Relaxed point defects in AgTaTeO6 (P312)

Each is one defect in a periodic cell, named by the atoms that it adds and removes. Nearby atoms may have rearranged, and its site needn't be the most stable one. Unless it was free, the lattice is the bulk crystal's, which may come from another functional.

O in place of one Te atom (Ag8O49Ta8Te7, charge -5, atomic moments summing to 0.9 μB), loosely relaxed in r2SCAN:
72
Lattice="0 0 -10.2044 -5.2913 -9.1648 0 -10.5826 0 0" pbc="T T T"
Ag -2.637 -4.521 -10.161
Ag -7.985 -4.648 -9.989
O -8.836 -0.191 -9.051
O -12.041 -6.916 -8.831
O -9.156 -6.4 -8.756
O -3.715 -6.285 -8.804
O -5.944 -4.556 -8.829
O -9.097 -2.907 -8.813
O -6.272 -1.713 -8.796
O -8.684 -9.144 -8.726
O -6.468 -7.484 -8.693
O -3.747 -2.845 -8.696
O -1.103 -1.731 -8.727
O -11.425 -4.453 -8.58
O -13.308 -7.245 -8.313
Ta -7.992 -1.256 -7.781
Te -8.126 -7.577 -7.706
Te -5.435 -3.1 -7.736
Te -10.59 -2.987 -7.689
Ta -2.74 -1.513 -7.56
Ta -5.317 -6.249 -7.532
Ta -10.885 -6.056 -7.372
O -7.212 -6.255 -6.666
O -7.023 -2.922 -6.737
O -7.314 -0.026 -6.663
O -7.509 -9.054 -6.565
O -9.727 -7.491 -6.58
O -4.782 -4.551 -6.611
O -9.963 -4.452 -6.593
O -4.431 -1.827 -6.587
O -9.648 -1.684 -6.648
O -1.589 -2.714 -6.521
O -4.617 -7.356 -6.348
O -12.153 -6.118 -6.141
Ag -5.547 -0.043 -5.251
Ag -7.863 -4.512 -5.188
Ag -2.757 -4.551 -5.128
Ag -10.445 -0.024 -5.113
O -3.323 -2.763 -3.843
O -6.394 -1.715 -3.805
O -5.825 -4.835 -3.728
O -11.523 -7.48 -3.567
O -8.784 -6.428 -3.581
O -11.024 -4.589 -3.612
O -8.81 -2.979 -3.559
O -11.287 -1.779 -3.587
O -13.812 -9.085 -3.523
O -8.502 -9.147 -3.544
O -6.239 -7.602 -3.533
O -14.069 -6.355 -3.534
Ta -10.458 -6.159 -2.555
Ta -2.504 -1.613 -2.642
Ta -7.783 -1.541 -2.564
Te -7.818 -7.711 -2.472
Te -13.133 -7.646 -2.47
Ta -5.22 -6.148 -2.529
Te -10.421 -3.108 -2.514
Te -5.184 -3.114 -2.541
O -12.4 -9.117 -1.468
O -12.129 -6.342 -1.459
O -12.037 -2.958 -1.505
O -9.508 -1.812 -1.47
O -7.13 -9.156 -1.428
O -14.704 -7.512 -1.411
O -9.442 -7.498 -1.437
O -6.909 -6.38 -1.437
O -4.639 -4.698 -1.38
O -9.827 -4.612 -1.436
O -6.782 -2.714 -1.388
O -3.975 -1.87 -1.422
Ag -10.61 -0.158 -0.031
Ag -5.201 -0.127 -0.032

O in place of one Te atom (Ag8O49Ta8Te7, charge -7, atomic moments summing to 0.9 μB), loosely relaxed in r2SCAN:
72
Lattice="0 0 -10.2044 -5.2913 -9.1648 0 -10.5826 0 0" pbc="T T T"
Ag -15.738 -9.122 -10.065
Ag -13.121 -4.692 -10.088
Ag -7.911 -4.516 -10.07
Ag -10.765 -9.007 -10.006
O -3.77 -6.226 -8.996
O -8.427 -0.093 -9.046
O -11.449 -7.171 -8.915
O -8.512 -9.038 -8.782
O -6.32 -7.396 -8.78
O -3.655 -2.819 -8.793
O -11.515 -1.743 -8.817
O -6.154 -1.715 -8.771
O -8.799 -6.193 -8.678
O -5.929 -4.527 -8.705
O -11.225 -4.44 -8.657
O -8.919 -2.855 -8.74
Ta -5.033 -6.145 -7.76
Ta -2.597 -1.469 -7.795
Te -7.901 -7.496 -7.677
Te -10.443 -3 -7.662
Te -5.296 -3.034 -7.683
Ta -7.859 -1.15 -7.706
Ta -10.787 -6.153 -7.595
O -15.09 -7.978 -6.774
O -4.519 -4.466 -6.68
O -4.23 -1.744 -6.655
O -9.586 -1.584 -6.668
O -7.314 -9.077 -6.648
O -9.51 -7.444 -6.618
O -6.879 -6.363 -6.555
O -6.827 -2.855 -6.628
O -12.08 -2.66 -6.609
O -9.839 -4.387 -6.547
O -7.147 -0.038 -6.482
O -12.059 -6.084 -6.312
O -3.972 -6.879 -6.157
Ag -7.851 -4.562 -5.342
Ag -13.152 -4.48 -5.229
Ag -5.274 -0.004 -5.244
Ag -0.173 -0.184 -5.133
O -5.971 -4.913 -3.806
O -3.413 -2.804 -3.812
O -6.506 -1.704 -3.81
O -13.999 -9.09 -3.594
O -6.375 -7.685 -3.566
O -11.668 -7.48 -3.633
O -8.929 -6.503 -3.63
O -11.156 -4.596 -3.605
O -8.955 -2.981 -3.597
O -3.363 -0.072 -3.572
O -14.187 -6.31 -3.543
O -11.427 -1.808 -3.538
Ta -10.587 -6.196 -2.592
Ta -5.377 -6.182 -2.579
Te -5.335 -3.152 -2.552
Ta -2.646 -1.683 -2.55
Ta -7.923 -1.537 -2.63
Te -7.972 -7.784 -2.515
Te -13.276 -7.659 -2.546
Te -10.528 -3.129 -2.498
O -12.533 -9.129 -1.567
O -14.851 -7.555 -1.493
O -9.591 -7.546 -1.478
O -12.255 -6.385 -1.504
O -7.078 -6.424 -1.509
O -9.915 -4.656 -1.47
O -12.162 -3.041 -1.482
O -9.623 -1.842 -1.457
O -2.006 -0.039 -1.454
O -4.875 -4.739 -1.394
O -6.95 -2.767 -1.443
O -4.176 -1.935 -1.408

Ag in place of one O atom (Ag9O47Ta8Te8, charge +1), loosely relaxed in r2SCAN:
72
Lattice="0 0 -10.2044 -5.2913 -9.1648 0 -10.5826 0 0" pbc="T T T"
Ag -2.711 -4.508 -10.183
Ag -7.79 -4.503 -10.142
Ag -5.144 -0.086 -10.117
Ag -8.239 -0.732 -9.71
O -11.382 -7.405 -8.959
O -14.144 -6.331 -8.86
O -8.741 -6.294 -8.812
O -11.039 -4.41 -8.785
O -8.401 -9.09 -8.709
O -6.194 -7.444 -8.723
O -5.749 -4.501 -8.667
O -3.548 -2.748 -8.721
O -11.361 -1.65 -8.639
O -8.738 -2.706 -8.542
O -6.221 -1.795 -8.455
Te -13.096 -7.734 -7.882
Ta -10.478 -6.068 -7.852
Te -7.816 -7.562 -7.681
Ta -5.088 -6.148 -7.629
Te -5.058 -3.099 -7.59
Te -10.433 -2.996 -7.609
Ta -2.5 -1.457 -7.558
Ta -7.662 -1.715 -7.04
O -12.146 -6.447 -6.808
O -9.429 -7.328 -6.663
O -14.661 -7.446 -6.627
O -6.833 -6.299 -6.624
O -4.366 -4.582 -6.579
O -9.845 -4.53 -6.622
O -12.043 -2.826 -6.566
O -7.24 -9.036 -6.525
O -4.147 -1.785 -6.501
O -9.499 -1.764 -6.392
O -7.147 -0.017 -6.441
O -6.61 -3.057 -6.271
Ag -5.338 -8.987 -5.114
Ag -10.515 -8.891 -5.135
Ag -8.044 -4.845 -5.071
Ag -13.111 -4.747 -5.125
O -14.006 -9.099 -3.677
O -8.701 -9.122 -3.653
O -11.806 -7.416 -3.573
O -6.52 -7.382 -3.633
O -9.118 -6.382 -3.587
O -3.797 -6.336 -3.591
O -11.368 -4.57 -3.554
O -6.102 -4.512 -3.573
O -9.148 -2.918 -3.634
O -3.855 -2.885 -3.597
O -6.39 -1.764 -3.65
O -1.097 -1.805 -3.624
Ta -8.099 -1.549 -2.745
Ta -2.785 -1.548 -2.635
Te -13.415 -7.625 -2.542
Te -8.098 -7.641 -2.549
Ta -5.469 -6.079 -2.52
Te -10.735 -3.077 -2.506
Te -5.445 -3.034 -2.509
Ta -10.753 -6.131 -2.419
O -12.832 -9.161 -1.504
O -7.486 -9.141 -1.511
O -4.435 -7.473 -1.477
O -7.056 -2.769 -1.473
O -1.745 -2.825 -1.45
O -9.721 -1.773 -1.501
O -4.454 -1.747 -1.474
O -9.678 -7.471 -1.443
O -12.448 -6.383 -1.413
O -7.123 -6.385 -1.447
O -10.106 -4.546 -1.422
O -4.858 -4.525 -1.428
Ag -5.593 -9.126 -0.089

Ag in place of one O atom (Ag9O47Ta8Te8, charge -1), loosely relaxed in r2SCAN:
72
Lattice="0 0 -10.2044 -5.2913 -9.1648 0 -10.5826 0 0" pbc="T T T"
Ag -7.768 -4.412 -10.06
Ag -2.674 -4.42 -10.12
Ag -5.126 -0.157 -10.07
Ag -8.34 -0.73 -9.768
O -11.328 -7.42 -8.984
O -14.037 -6.308 -8.89
O -5.652 -4.535 -8.852
O -6.198 -7.39 -8.834
O -8.738 -6.221 -8.827
O -11.131 -4.47 -8.798
O -3.559 -2.567 -8.76
O -8.43 -9.006 -8.726
O -11.396 -1.678 -8.657
O -8.872 -2.826 -8.513
O -6.567 -1.658 -8.513
Te -13.115 -7.786 -7.869
Ta -10.497 -6.106 -7.869
Ta -5.043 -6.066 -7.762
Te -7.77 -7.496 -7.737
Te -5.101 -3.056 -7.612
Te -10.553 -3.033 -7.614
Ta -2.562 -1.389 -7.514
Ta -7.823 -1.726 -7.035
O -14.718 -7.513 -6.754
O -12.143 -6.515 -6.791
O -9.372 -7.289 -6.673
O -6.795 -6.209 -6.714
O -7.114 -8.919 -6.616
O -4.347 -4.69 -6.6
O -9.997 -4.562 -6.591
O -12.169 -2.883 -6.599
O -9.709 -1.755 -6.418
O -7.292 -0.019 -6.37
O -3.956 -1.584 -6.315
O -6.997 -3.005 -6.086
Ag -10.509 -8.939 -5.272
Ag -5.271 -8.941 -5.184
Ag -13.055 -4.73 -5.207
Ag -8.063 -4.879 -5.139
O -13.96 -9.12 -3.695
O -8.66 -9.107 -3.674
O -11.751 -7.413 -3.605
O -6.478 -7.382 -3.649
O -9.075 -6.364 -3.598
O -3.756 -6.362 -3.627
O -11.325 -4.554 -3.555
O -6.023 -4.528 -3.583
O -9.092 -2.919 -3.641
O -3.77 -2.913 -3.617
O -11.61 -1.796 -3.647
O -6.288 -1.758 -3.645
Ta -8.01 -1.559 -2.776
Ta -2.724 -1.538 -2.695
Te -13.363 -7.639 -2.577
Te -8.057 -7.628 -2.567
Ta -5.415 -6.098 -2.522
Te -10.676 -3.066 -2.51
Te -5.362 -3.056 -2.526
Ta -10.72 -6.122 -2.435
O -12.744 -9.161 -1.555
O -7.438 -9.134 -1.546
O -9.641 -7.469 -1.468
O -4.382 -7.499 -1.504
O -12.413 -6.383 -1.452
O -7.082 -6.369 -1.472
O -4.759 -4.546 -1.456
O -6.981 -2.799 -1.508
O -1.681 -2.789 -1.467
O -9.638 -1.773 -1.517
O -4.376 -1.758 -1.508
O -10.059 -4.542 -1.429
Ag -0.368 -0.008 -0.02

Ag in place of one O atom (Ag9O47Ta8Te8, charge -3), loosely relaxed in r2SCAN:
72
Lattice="0 0 -10.2044 -5.2913 -9.1648 0 -10.5826 0 0" pbc="T T T"
Ag -2.686 -4.516 -10.198
Ag -5.135 -0.059 -10.159
Ag -7.862 -4.46 -10.149
Ag -8.305 -0.789 -9.778
O -11.348 -7.474 -8.933
O -14.078 -6.364 -8.882
O -5.756 -4.634 -8.864
O -6.23 -7.486 -8.816
O -8.76 -6.297 -8.774
O -3.497 -2.692 -8.781
O -8.454 -9.087 -8.707
O -11.125 -4.534 -8.743
O -11.371 -1.745 -8.611
O -6.628 -1.637 -8.472
O -8.862 -2.908 -8.442
Te -13.159 -7.837 -7.821
Ta -10.519 -6.172 -7.798
Ta -5.087 -6.127 -7.786
Te -7.795 -7.584 -7.702
Te -5.118 -3.119 -7.673
Te -10.544 -3.102 -7.556
Ta -2.564 -1.482 -7.545
Ta -7.829 -1.776 -6.985
O -12.184 -6.55 -6.762
O -14.773 -7.557 -6.732
O -6.818 -6.296 -6.693
O -4.386 -4.704 -6.657
O -7.141 -9.015 -6.598
O -9.403 -7.392 -6.638
O -12.172 -2.941 -6.555
O -9.996 -4.633 -6.529
O -9.707 -1.826 -6.358
O -4.021 -1.699 -6.399
O -7.328 -0.049 -6.336
O -6.887 -3.079 -6.159
Ag -10.545 -9.073 -5.154
Ag -5.319 -9.007 -5.076
Ag -7.982 -4.852 -5.088
Ag -2.646 -4.58 -5.059
O -6.481 -1.674 -3.759
O -5.886 -4.661 -3.739
O -3.66 -2.724 -3.664
O -13.995 -9.05 -3.644
O -8.718 -9.048 -3.593
O -11.717 -7.385 -3.608
O -6.478 -7.44 -3.629
O -9.064 -6.314 -3.629
O -3.67 -6.31 -3.63
O -9.109 -2.896 -3.57
O -1.007 -1.7 -3.554
O -11.332 -4.482 -3.549
Ta -8.006 -1.529 -2.69
Te -13.34 -7.615 -2.568
Te -8.041 -7.568 -2.554
Ta -5.377 -6.055 -2.559
Ta -2.754 -1.472 -2.551
Ta -10.707 -6.057 -2.498
Te -10.692 -2.987 -2.471
Te -5.353 -3.033 -2.512
O -12.677 -9.087 -1.52
O -7.394 -8.999 -1.484
O -4.341 -7.498 -1.515
O -9.624 -7.351 -1.454
O -12.369 -6.337 -1.46
O -7.104 -6.245 -1.523
O -9.763 -1.664 -1.453
O -4.759 -4.691 -1.376
O -10.069 -4.494 -1.42
O -1.704 -2.813 -1.419
O -7.16 -2.614 -1.363
O -4.222 -1.671 -1.334
Ag -0.286 -0.004 -0.071

Ag in place of one Ta atom (Ag9O48Ta7Te8, charge -4, atomic moments summing to 1.9 μB), loosely relaxed in r2SCAN:
72
Lattice="0 0 -10.2044 -5.2913 -9.1648 0 -10.5826 0 0" pbc="T T T"
Ag -7.929 -4.569 -10.185
Ag -2.693 -4.59 -10.16
Ag -0.011 -0.007 -10.169
O -8.981 -6.406 -8.773
O -6.089 -4.434 -8.76
O -3.737 -2.813 -8.761
O -13.857 -9.163 -8.749
O -8.632 -9.151 -8.705
O -6.408 -7.658 -8.744
O -11.644 -7.494 -8.717
O -14.05 -6.317 -8.747
O -11.254 -4.552 -8.731
O -9.03 -2.866 -8.726
O -11.592 -1.785 -8.705
O -6.295 -1.758 -8.706
Te -7.945 -7.641 -7.655
Ta -10.618 -6.163 -7.688
Ag -5.324 -6.131 -7.653
Te -10.622 -3.077 -7.655
Te -5.328 -3.106 -7.658
Te -13.289 -7.642 -7.647
Ta -7.95 -1.534 -7.65
Ta -2.712 -1.531 -7.635
O -12.601 -9.153 -6.599
O -9.597 -7.479 -6.609
O -12.238 -6.407 -6.553
O -7.185 -6.307 -6.564
O -9.993 -4.565 -6.607
O -4.554 -4.428 -6.562
O -12.22 -2.889 -6.586
O -6.926 -2.837 -6.552
O -9.648 -1.805 -6.579
O -4.374 -1.756 -6.595
O -7.402 -9.161 -6.539
O -14.816 -7.638 -6.541
Ag -5.291 -9.162 -5.13
Ag -10.585 -9.139 -5.093
Ag -7.947 -4.593 -5.142
Ag -2.667 -4.613 -5.149
O -1.104 -1.696 -3.758
O -11.114 -4.704 -3.729
O -8.797 -2.72 -3.73
O -13.859 -9.082 -3.596
O -8.578 -9.056 -3.62
O -11.601 -7.49 -3.6
O -6.301 -7.401 -3.635
O -14.169 -6.34 -3.625
O -8.834 -6.303 -3.605
O -5.872 -4.524 -3.623
O -3.648 -2.893 -3.614
O -6.156 -1.722 -3.615
Te -7.911 -7.625 -2.558
Ta -5.255 -6.091 -2.554
Te -10.546 -3.042 -2.553
Te -5.253 -3.02 -2.557
Ta -7.911 -1.516 -2.551
Ta -2.591 -1.52 -2.577
Te -13.177 -7.625 -2.543
Ta -10.545 -6.075 -2.535
O -12.501 -9.053 -1.483
O -7.222 -9.087 -1.514
O -9.482 -7.487 -1.493
O -14.789 -7.406 -1.477
O -12.262 -6.295 -1.495
O -6.915 -6.345 -1.48
O -4.635 -4.524 -1.479
O -6.849 -2.877 -1.494
O -4.339 -1.725 -1.505
O -9.947 -4.698 -1.356
O -1.693 -2.703 -1.382
O -9.392 -1.697 -1.367
Ag -5.277 -0.027 -0.015

Ag in place of one Ta atom (Ag9O48Ta7Te8, charge -3, atomic moments summing to 0.9 μB), loosely relaxed in r2SCAN:
72
Lattice="0 0 -10.2044 -5.2913 -9.1648 0 -10.5826 0 0" pbc="T T T"
Ag -2.704 -4.641 -10.159
Ag -0.019 -0.017 -10.172
O -8.988 -6.429 -8.779
O -6.103 -4.425 -8.841
O -3.72 -2.826 -8.785
O -8.606 -9.154 -8.721
O -13.883 -9.149 -8.705
O -6.353 -7.66 -8.693
O -11.696 -7.47 -8.703
O -14.133 -6.313 -8.661
O -11.257 -4.553 -8.726
O -9.028 -2.858 -8.734
O -11.586 -1.783 -8.698
O -6.29 -1.738 -8.721
Te -7.962 -7.656 -7.658
Ta -10.629 -6.158 -7.696
Ag -5.362 -6.159 -7.655
Te -10.61 -3.075 -7.653
Te -5.335 -3.123 -7.718
Te -13.302 -7.652 -7.583
Ta -2.706 -1.55 -7.629
Ta -7.942 -1.538 -7.647
O -9.579 -7.46 -6.592
O -7.15 -6.267 -6.626
O -9.986 -4.571 -6.612
O -4.583 -4.508 -6.644
O -12.217 -2.897 -6.588
O -6.918 -2.878 -6.592
O -9.634 -1.817 -6.57
O -4.37 -1.821 -6.609
O -7.284 -0.005 -6.58
O -7.416 -9.16 -6.538
O -14.814 -7.669 -6.46
O -12.235 -6.399 -6.527
Ag -2.706 -4.599 -5.153
Ag -10.572 -9.141 -5.068
Ag -7.966 -4.615 -5.139
Ag -10.551 -0.02 -5.086
O -1.076 -1.685 -3.753
O -11.132 -4.69 -3.714
O -8.789 -2.731 -3.725
O -13.853 -9.073 -3.593
O -8.564 -9.051 -3.625
O -11.604 -7.479 -3.583
O -6.303 -7.387 -3.641
O -14.166 -6.331 -3.613
O -8.838 -6.293 -3.605
O -5.87 -4.514 -3.633
O -3.638 -2.883 -3.628
O -6.153 -1.709 -3.624
Te -7.906 -7.617 -2.559
Ta -5.257 -6.08 -2.553
Te -10.539 -3.039 -2.555
Te -5.246 -3.011 -2.569
Ta -7.907 -1.507 -2.561
Ta -2.584 -1.511 -2.578
Te -13.183 -7.616 -2.527
Ta -10.546 -6.074 -2.528
O -12.512 -9.051 -1.47
O -7.214 -9.083 -1.514
O -9.48 -7.486 -1.495
O -14.797 -7.398 -1.466
O -12.261 -6.287 -1.475
O -6.916 -6.338 -1.475
O -4.631 -4.512 -1.487
O -6.84 -2.857 -1.5
O -4.326 -1.719 -1.516
O -9.937 -4.684 -1.357
O -1.675 -2.713 -1.397
O -9.413 -1.682 -1.384
Ag -7.931 -4.508 -0.023
Ag -5.277 -0.009 -0.04

Ag in place of one Ta atom (Ag9O48Ta7Te8, charge -5, atomic moments summing to 1 μB), loosely relaxed in r2SCAN:
72
Lattice="0 0 -10.2044 -5.2913 -9.1648 0 -10.5826 0 0" pbc="T T T"
Ag -7.976 -4.591 -10.177
Ag -5.279 -0.002 -10.196
Ag -2.739 -4.634 -10.1
Ag -10.564 -0.007 -10.143
O -6.074 -4.289 -8.978
O -9.007 -6.43 -8.789
O -3.703 -2.793 -8.81
O -13.899 -9.135 -8.675
O -6.442 -7.701 -8.74
O -11.678 -7.485 -8.674
O -14.07 -6.35 -8.669
O -11.252 -4.539 -8.733
O -9.033 -2.837 -8.742
O -11.583 -1.776 -8.695
O -6.28 -1.661 -8.709
O -3.364 -0.002 -8.701
Te -5.337 -3.126 -7.761
Te -7.969 -7.655 -7.656
Ta -10.633 -6.161 -7.697
Ag -5.389 -6.17 -7.655
Te -10.604 -3.065 -7.654
Ta -7.924 -1.516 -7.652
Ta -2.72 -1.544 -7.627
Te -13.309 -7.635 -7.538
O -9.622 -7.488 -6.615
O -7.237 -6.315 -6.57
O -9.979 -4.56 -6.617
O -4.598 -4.427 -6.636
O -12.211 -2.892 -6.585
O -6.926 -2.879 -6.619
O -9.627 -1.819 -6.562
O -4.384 -1.788 -6.636
O -7.219 -0.02 -6.595
O -12.201 -6.381 -6.502
O -2.147 -0.005 -6.524
O -14.679 -7.686 -6.312
Ag -7.931 -4.567 -5.172
Ag -2.737 -4.634 -5.207
Ag -10.563 -9.156 -5.116
Ag -0.036 -0.027 -5.147
O -1.103 -1.697 -3.765
O -11.109 -4.709 -3.726
O -8.796 -2.73 -3.727
O -13.845 -9.079 -3.575
O -8.571 -9.046 -3.624
O -11.591 -7.499 -3.576
O -6.292 -7.393 -3.637
O -14.148 -6.333 -3.596
O -8.824 -6.295 -3.598
O -5.87 -4.525 -3.633
O -3.645 -2.884 -3.634
O -6.16 -1.719 -3.637
Te -7.898 -7.621 -2.558
Ta -5.243 -6.086 -2.553
Te -10.547 -3.044 -2.556
Te -5.251 -3.013 -2.578
Ta -7.915 -1.52 -2.55
Ta -2.588 -1.516 -2.58
Te -13.169 -7.628 -2.519
Ta -10.538 -6.078 -2.537
O -12.498 -9.061 -1.46
O -7.21 -9.088 -1.522
O -9.466 -7.487 -1.49
O -14.786 -7.405 -1.462
O -12.249 -6.299 -1.475
O -6.901 -6.347 -1.476
O -4.617 -4.512 -1.505
O -6.838 -2.866 -1.512
O -4.341 -1.712 -1.53
O -9.95 -4.696 -1.354
O -1.696 -2.704 -1.392
O -9.398 -1.697 -1.372

Ag in place of one Te atom (Ag9O48Ta8Te7, charge -5), loosely relaxed in r2SCAN:
72
Lattice="0 0 -10.2044 -5.2913 -9.1648 0 -10.5826 0 0" pbc="T T T"
Ag -2.629 -4.504 -10.195
Ag -5.312 -0.01 -10.185
Ag -8.016 -4.481 -10.129
Ag -10.389 -0.095 -10.092
O -3.896 -6.104 -9.161
O -11.458 -7.47 -8.809
O -6.35 -7.517 -8.796
O -8.871 -6.33 -8.758
O -3.768 -2.767 -8.769
O -8.582 -9.115 -8.721
O -11.204 -4.521 -8.748
O -6.059 -4.471 -8.733
O -11.573 -1.771 -8.7
O -8.984 -2.853 -8.642
O -6.269 -1.682 -8.574
O -8.55 -0.067 -8.641
Ta -5.154 -6.169 -7.868
Te -7.925 -7.593 -7.679
Ta -10.65 -6.147 -7.706
Ta -2.687 -1.536 -7.654
Ag -13.133 -7.605 -7.65
Te -10.557 -3.063 -7.636
Te -5.358 -3.089 -7.645
Ta -7.932 -1.401 -7.398
O -6.967 -6.343 -6.652
O -4.574 -4.572 -6.709
O -7.36 -9.124 -6.587
O -9.531 -7.417 -6.604
O -4.322 -7.375 -6.63
O -12.173 -6.201 -6.558
O -9.939 -4.531 -6.592
O -12.212 -2.89 -6.614
O -6.895 -3.005 -6.536
O -4.29 -1.856 -6.533
O -9.705 -1.763 -6.492
O -7.269 -0.308 -6.122
Ag -5.297 -9.009 -5.212
Ag -7.945 -4.665 -5.188
Ag -13.189 -4.625 -5.154
Ag -10.531 -9.149 -5.102
O -11.145 -4.723 -3.75
O -8.861 -2.752 -3.738
O -1.159 -1.719 -3.744
O -13.942 -9.105 -3.576
O -8.618 -9.077 -3.622
O -11.654 -7.505 -3.621
O -6.333 -7.422 -3.626
O -14.212 -6.355 -3.61
O -8.863 -6.33 -3.611
O -5.892 -4.565 -3.622
O -3.679 -2.933 -3.588
O -6.203 -1.779 -3.621
Te -13.221 -7.65 -2.551
Te -7.942 -7.649 -2.553
Ta -10.584 -6.105 -2.563
Te -10.573 -3.063 -2.565
Ta -7.945 -1.544 -2.585
Ta -2.627 -1.541 -2.554
Ta -5.292 -6.116 -2.511
Te -5.295 -3.056 -2.55
O -12.528 -9.087 -1.512
O -7.258 -9.105 -1.507
O -14.834 -7.464 -1.484
O -9.526 -7.515 -1.506
O -6.962 -6.365 -1.472
O -12.292 -6.333 -1.507
O -4.687 -4.545 -1.46
O -6.895 -2.908 -1.498
O -4.401 -1.735 -1.507
O -10.001 -4.724 -1.384
O -1.74 -2.716 -1.355
O -9.402 -1.761 -1.369

Ag in place of one Te atom (Ag9O48Ta8Te7, charge -6, atomic moments summing to 0.9 μB), loosely relaxed in r2SCAN:
72
Lattice="0 0 -10.2044 -5.2913 -9.1648 0 -10.5826 0 0" pbc="T T T"
Ag -2.628 -4.52 -10.155
Ag -5.329 -0.024 -10.159
Ag -8.003 -4.51 -10.092
Ag -10.439 -0.07 -10.088
O -3.877 -6.111 -9.119
O -11.374 -7.369 -8.92
O -6.331 -7.507 -8.778
O -3.747 -2.768 -8.761
O -8.542 -9.116 -8.732
O -8.831 -6.302 -8.741
O -11.222 -4.512 -8.723
O -6.03 -4.47 -8.732
O -8.968 -2.879 -8.66
O -11.562 -1.785 -8.709
O -8.558 -0.136 -8.741
O -6.242 -1.684 -8.606
Ta -5.132 -6.179 -7.806
Ag -13.126 -7.597 -7.651
Te -7.917 -7.576 -7.682
Ta -10.675 -6.166 -7.684
Ta -2.659 -1.528 -7.652
Te -10.53 -3.072 -7.637
Te -5.35 -3.085 -7.645
Ta -7.929 -1.367 -7.476
O -4.569 -4.552 -6.681
O -7.347 -9.116 -6.586
O -9.524 -7.454 -6.616
O -6.98 -6.325 -6.64
O -9.88 -4.512 -6.598
O -6.885 -2.989 -6.552
O -12.182 -2.862 -6.598
O -4.4 -7.345 -6.54
O -4.277 -1.843 -6.54
O -9.685 -1.746 -6.524
O -12.067 -6.175 -6.441
O -7.264 -0.309 -6.159
Ag -5.286 -9.046 -5.227
Ag -13.214 -4.609 -5.163
Ag -7.94 -4.645 -5.218
Ag -10.547 -9.143 -5.135
O -11.123 -4.718 -3.741
O -8.895 -2.745 -3.73
O -1.177 -1.748 -3.731
O -13.957 -9.104 -3.58
O -8.632 -9.094 -3.627
O -11.661 -7.51 -3.619
O -6.344 -7.432 -3.629
O -14.23 -6.354 -3.611
O -8.873 -6.339 -3.619
O -5.913 -4.572 -3.622
O -3.697 -2.943 -3.587
O -6.223 -1.787 -3.623
Te -7.955 -7.661 -2.569
Te -13.234 -7.647 -2.561
Ta -10.591 -6.113 -2.556
Te -10.579 -3.074 -2.555
Te -5.314 -3.063 -2.553
Ta -7.96 -1.538 -2.578
Ta -5.307 -6.123 -2.511
Ta -2.644 -1.556 -2.541
O -12.543 -9.084 -1.522
O -7.269 -9.113 -1.514
O -14.845 -7.464 -1.487
O -9.532 -7.525 -1.516
O -6.977 -6.379 -1.477
O -12.315 -6.319 -1.525
O -4.706 -4.551 -1.462
O -6.915 -2.916 -1.502
O -4.424 -1.74 -1.509
O -10.007 -4.739 -1.373
O -9.406 -1.762 -1.362
O -1.773 -2.725 -1.337

Ta in place of one Ag atom (Ag7O48Ta9Te8, charge +4), loosely relaxed in r2SCAN:
72
Lattice="0 0 -10.2044 -5.2913 -9.1648 0 -10.5826 0 0" pbc="T T T"
O -14.21 -9.099 -8.967
O -6.177 -7.748 -8.959
O -11.36 -1.477 -8.952
O -11.693 -7.396 -8.885
O -8.903 -6.432 -8.889
O -3.696 -6.319 -8.937
O -11.133 -4.493 -8.886
O -8.909 -2.79 -8.925
O -3.246 -0.049 -8.925
O -5.942 -4.516 -8.814
O -3.684 -2.884 -8.807
O -6.232 -1.75 -8.81
Te -7.992 -7.744 -7.833
Te -13.284 -7.524 -7.831
Ta -10.575 -6.106 -7.763
Ta -5.322 -6.072 -7.787
Te -10.458 -3.047 -7.831
Ta -2.654 -1.573 -7.761
Ta -7.884 -1.513 -7.766
Te -5.285 -3.051 -7.734
O -12.671 -9.041 -6.865
O -6.99 -6.447 -6.868
O -12.074 -2.832 -6.855
O -9.574 -7.498 -6.748
O -4.253 -7.361 -6.711
O -12.284 -6.273 -6.75
O -4.663 -4.564 -6.683
O -9.871 -4.544 -6.748
O -6.906 -2.841 -6.678
O -9.541 -1.786 -6.704
O -4.296 -1.754 -6.672
O -2.065 0 -6.7
Ag -5.294 -9.16 -5.116
Ag -10.563 -9.133 -5.107
Ag -13.196 -4.596 -5.113
Ag -7.969 -4.62 -5.113
O -11.577 -7.515 -3.468
O -6.324 -7.388 -3.507
O -8.874 -6.296 -3.461
O -11.292 -4.56 -3.459
O -5.924 -4.575 -3.537
O -3.675 -2.853 -3.527
O -6.289 -1.773 -3.532
O -1.046 -1.806 -3.5
O -8.512 -0.016 -3.505
O -8.5 -9.058 -3.344
O -14.17 -6.47 -3.348
O -9.091 -2.84 -3.345
Ta -5.261 -6.085 -2.453
Te -5.296 -3.069 -2.474
Te -13.16 -7.758 -2.386
Te -7.875 -7.548 -2.374
Ta -10.578 -6.122 -2.449
Te -10.712 -3.068 -2.378
Ta -7.925 -1.589 -2.439
Ta -2.699 -1.525 -2.43
O -4.64 -4.541 -1.402
O -6.895 -2.901 -1.397
O -4.354 -1.768 -1.396
O -6.965 -9.111 -1.253
O -9.465 -7.408 -1.318
O -12.256 -6.447 -1.328
O -6.874 -6.335 -1.286
O -10.023 -4.51 -1.326
O -1.67 -2.807 -1.273
O -7.326 -0.059 -1.284
O -14.993 -7.771 -1.246
O -9.808 -1.48 -1.244
Ag -10.575 -9.143 -0.001
Ag -13.198 -4.601 -0.005
Ag -7.957 -4.605 0
Ta -10.563 -0.003 -0.007
